Relaxed surfaces of Sc4Mg3Cu (P4/mmm)

Miller indices refer to the conventional cell with roughly a = 3.2 Å, c = 16.3 Å. A slab's termination, or an adsorbate's site, needn't be the most stable one. Unless it was free, the lattice is the bulk crystal's, which may come from another functional.

A (001) slab (1 Cu, 3 Mg and 4 Sc atoms), relaxed in PBEsol with the first 3 atoms held:
8
Lattice="3.243 0 0 0 3.243 0 0 0 28.8572" pbc="T T F"
Mg 1.622 1.622 11.777
Sc 0 0 13.956
Mg 1.622 1.622 16.104
Mg 1.622 1.622 7.504
Sc 0 0 9.605
Sc 0 0 18.334
Cu 1.622 1.622 19.934
Sc 0 0 21.394

A (110) slab (5 Cu, 15 Mg and 20 Sc atoms), relaxed in PBEsol:
40
Lattice="4.5864 0 0 0 16.1806 0 0 0 24.0727" pbc="T T F"
Mg 2.293 0 7.544
Mg 2.293 4.311 7.515
Sc 0 6.546 7.469
Sc 0 9.635 7.469
Mg 2.293 11.87 7.515
Sc 0 2.143 7.56
Sc 0 14.037 7.56
Cu 2.293 8.09 7.691
Cu 0 8.09 9.631
Sc 2.293 2.192 9.746
Mg 0 4.347 9.729
Mg 0 11.834 9.729
Sc 2.293 13.989 9.746
Mg 0 0 9.776
Sc 2.293 6.534 9.765
Sc 2.293 9.646 9.765
Mg 2.293 0 12.036
Sc 0 2.2 12.036
Mg 2.293 4.331 12.036
Sc 0 6.57 12.036
Cu 2.293 8.09 12.036
Sc 0 9.61 12.036
Mg 2.293 11.849 12.036
Sc 0 13.98 12.036
Mg 0 0 14.297
Sc 2.293 2.192 14.327
Mg 0 4.347 14.343
Sc 2.293 6.534 14.308
Sc 2.293 9.646 14.308
Mg 0 11.834 14.343
Sc 2.293 13.989 14.327
Cu 0 8.09 14.441
Cu 2.293 8.09 16.382
Mg 2.293 0 16.529
Sc 0 2.143 16.512
Sc 0 14.037 16.512
Mg 2.293 4.311 16.558
Sc 0 6.546 16.604
Sc 0 9.635 16.604
Mg 2.293 11.87 16.558

A (104) slab (5 Cu, 15 Mg and 20 Sc atoms), relaxed in PBEsol with the first 8 atoms held:
40
Lattice="3.243 0 0 0 20.7386 0 0 0 25.6252" pbc="T T F"
Sc 0 3.456 12.511
Mg 1.622 6.205 12.636
Sc 0 8.896 12.715
Cu 1.622 1.241 12.813
Mg 1.622 11.61 12.813
Sc 0 14.324 12.91
Mg 1.622 17.015 12.989
Sc 0 19.764 13.115
Sc 0 7.333 7.39
Mg 1.622 10.143 7.516
Sc 0 12.936 7.712
Mg 1.622 15.678 7.71
Mg 1.622 0.434 7.843
Sc 0 18.452 7.898
Sc 0 3.25 8.019
Cu 1.622 5.392 8.138
Mg 1.622 8.232 10.017
Sc 0 5.551 10.149
Cu 1.622 3.322 10.218
Sc 0 10.952 10.157
Mg 1.622 13.666 10.276
Sc 0 16.392 10.34
Mg 1.622 19.1 10.448
Sc 0 1.098 10.538
Sc 0 1.383 15.087
Mg 1.622 4.12 15.177
Sc 0 6.828 15.285
Mg 1.622 9.554 15.35
Cu 1.622 19.898 15.407
Sc 0 12.269 15.468
Sc 0 17.669 15.476
Mg 1.622 14.988 15.609
Cu 1.622 17.828 17.487
Sc 0 19.97 17.606
Sc 0 4.768 17.728
Mg 1.622 2.048 17.782
Mg 1.622 7.542 17.915
Sc 0 10.285 17.913
Mg 1.622 13.077 18.109
Sc 0 15.888 18.236
